Relaxed structures: Hf4NbC5

In Hf4NbC5, one Hf atom in 12 (site 1 of 2) was replaced by Sc, Ti or Zr. All runs used one cell of 30 atoms, in which the atoms and the lattice relaxed.

Hf4NbC5 (C2/m), relaxed in PBEsol:
{"group": "C2/m", "cell": {"a": 5.6, "b": 3.232, "c": 13.343, "beta": 98.01}, "sites": [["C", "2d", 0, 0.5, 0.5], ["C", "4i", 0.0992, 0, 0.2974], ["C", "4i", 0.1985, 0.5, 0.0953], ["Hf", "4i", 0.1009, 0.5, 0.8023], ["Hf", "4i", 0.2003, 0, 0.6008], ["Nb", "2a", 0, 0, 0]]}

Hf4NbC5 (C2/m), relaxed in HSE06:
{"group": "C2/m", "cell": {"a": 5.63, "b": 3.251, "c": 13.425, "beta": 97.99}, "sites": [["C", "2d", 0, 0.5, 0.5], ["C", "4i", 0.0991, 0, 0.2971], ["C", "4i", 0.1983, 0.5, 0.0945], ["Hf", "4i", 0.1009, 0.5, 0.8024], ["Hf", "4i", 0.2003, 0, 0.6008], ["Nb", "2a", 0, 0, 0]]}

Sc substituting for Hf (site 1 of 2) in Hf4NbC5 (C2/m), 1 in 12, relaxed in r2SCAN:
30
Lattice="4.8855 -2.8206 -0.0025 4.8852 2.8202 -0.0012 -1.6335 0.9431 13.3084" pbc="T T T"
C 3.255 -1.879 1.265
C 1.627 0.94 1.266
C 4.885 0.941 1.265
Hf 1.631 -0.942 2.644
Hf 4.886 -0.938 2.643
Hf 3.255 1.878 2.644
C 3.255 0.001 3.947
C 6.512 0.001 3.946
C -0.001 0.001 3.953
Hf 3.26 -1.882 5.329
Hf 1.621 0.939 5.33
Hf 4.883 0.947 5.329
C 1.644 -0.949 6.638
C 4.883 -0.919 6.636
C 3.237 1.872 6.637
Sc -0.004 0.002 7.996
Hf 3.253 0.002 7.991
Hf 6.51 0.002 7.989
C 3.238 -1.87 9.363
C 4.882 0.924 9.363
C 1.641 0.951 9.364
Hf 1.618 -0.934 10.655
Hf 4.88 -0.943 10.654
Hf 3.256 1.886 10.655
C -0.004 0.002 12.042
C 3.254 0.002 12.044
C 6.51 0.001 12.043
Nb 3.251 -1.877 13.302
Nb 1.626 0.944 13.302
Nb 4.881 0.94 13.301

Sc substituting for Hf (site 1 of 2) in Hf4NbC5 (C2/m), 1 in 12, relaxed in PBEsol:
30
Lattice="4.85 -2.8001 -0.002 4.8494 2.7991 -0.001 -1.6207 0.9357 13.2075" pbc="T T T"
C 3.232 -1.866 1.254
C 1.615 0.933 1.255
C 4.849 0.934 1.254
Hf 1.618 -0.934 2.62
Hf 4.85 -0.932 2.618
Hf 3.231 1.865 2.619
C -0.001 0.001 3.925
C 3.232 0.001 3.921
C 6.465 0 3.92
Hf 3.236 -1.868 5.286
Hf 1.61 0.932 5.287
Hf 4.847 0.939 5.286
C 1.628 -0.94 6.592
C 4.848 -0.917 6.59
C 3.217 1.86 6.591
Sc -0.003 0.002 7.937
Hf 3.23 0.001 7.932
Hf 6.463 0.001 7.931
C 3.219 -1.858 9.289
C 1.626 0.942 9.29
C 4.847 0.92 9.289
Hf 1.608 -0.928 10.58
Hf 4.846 -0.937 10.579
Hf 3.234 1.871 10.58
C -0.003 0.002 11.952
C 3.231 0.001 11.952
C 6.464 0.001 11.951
Nb 3.229 -1.864 13.201
Nb 1.615 0.936 13.201
Nb 4.846 0.933 13.2

Sc substituting for Hf (site 1 of 2) in Hf4NbC5 (C2/m), 1 in 12, relaxed in HSE06:
30
Lattice="4.8773 -2.8159 -0.0022 4.8776 2.8164 -0.0011 -1.6303 0.9413 13.2939" pbc="T T T"
C 3.25 -1.876 1.25
C 1.625 0.939 1.252
C 4.877 0.94 1.251
Hf 1.628 -0.94 2.639
Hf 4.879 -0.937 2.638
Hf 3.251 1.876 2.639
C -0.001 0.001 3.943
C 3.25 0.001 3.937
C 6.502 0.001 3.936
Hf 3.255 -1.879 5.324
Hf 1.62 0.937 5.325
Hf 4.876 0.945 5.324
C 1.64 -0.947 6.632
C 4.875 -0.919 6.63
C 3.234 1.87 6.632
Sc -0.004 0.002 7.988
Hf 3.248 0.002 7.983
Hf 6.5 0.003 7.982
C 3.235 -1.868 9.358
C 1.637 0.948 9.359
C 4.875 0.925 9.358
Hf 1.615 -0.933 10.645
Hf 4.872 -0.94 10.644
Hf 3.251 1.883 10.645
C -0.004 0.002 12.043
C 3.249 0.002 12.044
C 6.5 0.002 12.043
Nb 3.246 -1.874 13.288
Nb 1.623 0.942 13.288
Nb 4.873 0.94 13.286

Ti substituting for Hf (site 1 of 2) in Hf4NbC5 (C2/m), 1 in 12, relaxed in r2SCAN:
30
Lattice="4.8643 -2.8084 0.0022 4.8643 2.8084 0.0011 -1.617 0.9336 13.2553" pbc="T T T"
C 3.244 -1.873 1.266
C 1.622 0.936 1.265
C 4.865 0.936 1.267
Hf 1.622 -0.936 2.633
Hf 4.865 -0.936 2.635
Hf 3.243 1.872 2.634
C 0.001 -0.001 3.961
C 3.244 -0.001 3.958
C 6.487 -0.001 3.959
Hf 3.247 -1.875 5.319
Hf 1.62 0.933 5.318
Hf 4.866 0.938 5.319
C 4.866 -0.966 6.66
C 1.598 -0.923 6.659
C 3.27 1.886 6.658
Ti 0.003 -0.002 7.957
Hf 3.246 -0.002 7.966
Hf 6.489 -0.002 7.967
C 3.268 -1.887 9.285
C 1.602 0.922 9.284
C 4.867 0.96 9.285
Hf 1.622 -0.936 10.608
Hf 4.868 -0.943 10.609
Hf 3.251 1.872 10.608
C 0.004 -0.002 11.971
C 3.247 -0.002 11.979
C 6.489 -0.002 11.98
Nb 3.246 -1.874 13.25
Nb 1.627 0.934 13.248
Nb 4.869 0.932 13.249

Ti substituting for Hf (site 1 of 2) in Hf4NbC5 (C2/m), 1 in 12, relaxed in PBEsol:
30
Lattice="4.8303 -2.7888 0.0015 4.8299 2.7881 0.0007 -1.6071 0.9279 13.1603" pbc="T T T"
C 3.221 -1.86 1.254
C 1.611 0.929 1.254
C 4.83 0.929 1.255
Hf 1.61 -0.93 2.611
Hf 4.83 -0.93 2.613
Hf 3.221 1.859 2.612
C 0.001 -0.001 3.933
C 3.221 -0.001 3.93
C 6.441 -0.001 3.931
Hf 3.223 -1.861 5.281
Hf 1.609 0.928 5.28
Hf 4.831 0.931 5.281
C 4.832 -0.961 6.614
C 1.585 -0.915 6.613
C 3.248 1.873 6.613
Ti 0.002 -0.001 7.902
Hf 3.222 -0.001 7.909
Hf 6.442 -0.002 7.91
C 3.246 -1.874 9.215
C 1.588 0.914 9.215
C 4.832 0.956 9.215
Hf 1.611 -0.93 10.534
Hf 4.833 -0.934 10.534
Hf 3.225 1.859 10.534
C 0.003 -0.001 11.887
C 3.223 -0.001 11.894
C 6.442 -0.002 11.895
Nb 3.223 -1.861 13.154
Nb 1.613 0.928 13.152
Nb 4.833 0.927 13.153

Ti substituting for Hf (site 1 of 2) in Hf4NbC5 (C2/m), 1 in 12, relaxed in HSE06:
30
Lattice="4.8549 -2.803 0.0024 4.855 2.8031 0.0012 -1.6134 0.9315 13.2374" pbc="T T T"
C 3.238 -1.869 1.253
C 1.619 0.934 1.252
C 4.856 0.934 1.253
Hf 1.619 -0.934 2.625
Hf 4.855 -0.935 2.627
Hf 3.237 1.869 2.626
C 3.238 -0.001 3.95
C 0.002 -0.001 3.952
C 6.475 -0.001 3.951
Hf 3.241 -1.871 5.311
Hf 1.618 0.932 5.31
Hf 4.857 0.936 5.311
C 4.857 -0.971 6.655
C 1.59 -0.918 6.654
C 3.269 1.885 6.654
Ti 0.003 -0.002 7.947
Hf 3.24 -0.002 7.958
Hf 6.476 -0.002 7.959
C 3.267 -1.886 9.273
C 1.595 0.917 9.272
C 4.858 0.963 9.273
Hf 1.62 -0.935 10.597
Hf 4.859 -0.94 10.598
Hf 3.244 1.868 10.597
C 0.004 -0.002 11.966
C 3.241 -0.002 11.974
C 6.477 -0.002 11.975
Nb 3.241 -1.871 13.232
Nb 1.624 0.932 13.23
Nb 4.86 0.93 13.231

Zr substituting for Hf (site 1 of 2) in Hf4NbC5 (C2/m), 1 in 12, relaxed in r2SCAN:
30
Lattice="4.8885 -2.8224 0.002 4.8885 2.8223 0.001 -1.6255 0.9385 13.3205" pbc="T T T"
Nb -0.001 0 0.002
Nb 3.26 0 0.003
Nb 6.518 -0.001 0.004
C 3.26 -1.882 1.273
C 1.63 0.94 1.272
C 4.889 0.941 1.273
Hf 1.63 -0.941 2.635
Hf 4.889 -0.941 2.637
Hf 3.259 1.881 2.636
C 0.001 -0.001 3.958
C 3.26 -0.001 3.959
C 6.519 -0.001 3.96
Hf 3.261 -1.883 5.315
Hf 1.63 0.939 5.314
Hf 4.89 0.941 5.315
C 1.641 -0.947 6.651
C 4.891 -0.931 6.652
C 3.252 1.875 6.651
Zr 0.002 -0.001 8.002
Hf 3.261 -0.001 8.003
Hf 6.52 -0.001 8.004
C 3.252 -1.878 9.37
C 1.641 0.945 9.369
C 4.891 0.929 9.37
Hf 1.632 -0.942 10.691
Hf 4.892 -0.944 10.692
Hf 3.263 1.88 10.691
C 0.003 -0.002 12.054
C 3.262 -0.002 12.055
C 6.521 -0.002 12.056

Zr substituting for Hf (site 1 of 2) in Hf4NbC5 (C2/m), 1 in 12, relaxed in PBEsol:
30
Lattice="4.8538 -2.8023 0.0012 4.8534 2.8017 0.0006 -1.6155 0.9327 13.2246" pbc="T T T"
Nb -0.001 0 0.002
Nb 3.236 0 0.002
Nb 6.471 -0.001 0.003
C 3.236 -1.869 1.261
C 1.618 0.933 1.26
C 4.854 0.934 1.261
Hf 1.618 -0.934 2.613
Hf 4.854 -0.934 2.614
Hf 3.235 1.867 2.613
C 0.001 -0.001 3.929
C 3.237 -0.001 3.93
C 6.472 -0.001 3.93
Hf 3.238 -1.869 5.275
Hf 1.618 0.933 5.275
Hf 4.854 0.934 5.275
C 1.627 -0.94 6.604
C 4.855 -0.926 6.604
C 3.229 1.862 6.604
Zr 0.002 -0.001 7.945
Hf 3.237 -0.001 7.946
Hf 6.473 -0.001 7.946
C 3.229 -1.864 9.302
C 1.628 0.938 9.301
C 4.855 0.923 9.301
Hf 1.619 -0.935 10.616
Hf 4.856 -0.937 10.617
Hf 3.239 1.867 10.616
C 0.002 -0.001 11.969
C 3.238 -0.001 11.969
C 6.473 -0.002 11.97

Zr substituting for Hf (site 1 of 2) in Hf4NbC5 (C2/m), 1 in 12, relaxed in HSE06:
30
Lattice="4.8792 -2.817 0.0023 4.8792 2.8171 0.0011 -1.6218 0.9363 13.3029" pbc="T T T"
Nb -0.001 0 0.001
Nb 3.253 0 0.002
Nb 6.506 -0.001 0.003
C 3.254 -1.879 1.259
C 1.627 0.938 1.258
C 4.88 0.939 1.259
Hf 1.627 -0.939 2.628
Hf 4.88 -0.939 2.63
Hf 3.253 1.878 2.629
C 0.002 -0.001 3.949
C 3.254 -0.001 3.95
C 6.507 -0.001 3.951
Hf 3.255 -1.88 5.308
Hf 1.627 0.937 5.307
Hf 4.881 0.939 5.308
C 1.635 -0.944 6.646
C 4.882 -0.934 6.647
C 3.249 1.873 6.646
Zr 0.003 -0.002 7.993
Hf 3.256 -0.002 7.995
Hf 6.508 -0.002 7.996
C 3.25 -1.876 9.36
C 1.636 0.941 9.359
C 4.882 0.93 9.36
Hf 1.63 -0.941 10.68
Hf 4.883 -0.942 10.681
Hf 3.258 1.876 10.68
C 0.004 -0.002 12.049
C 3.256 -0.002 12.05
C 6.509 -0.002 12.051
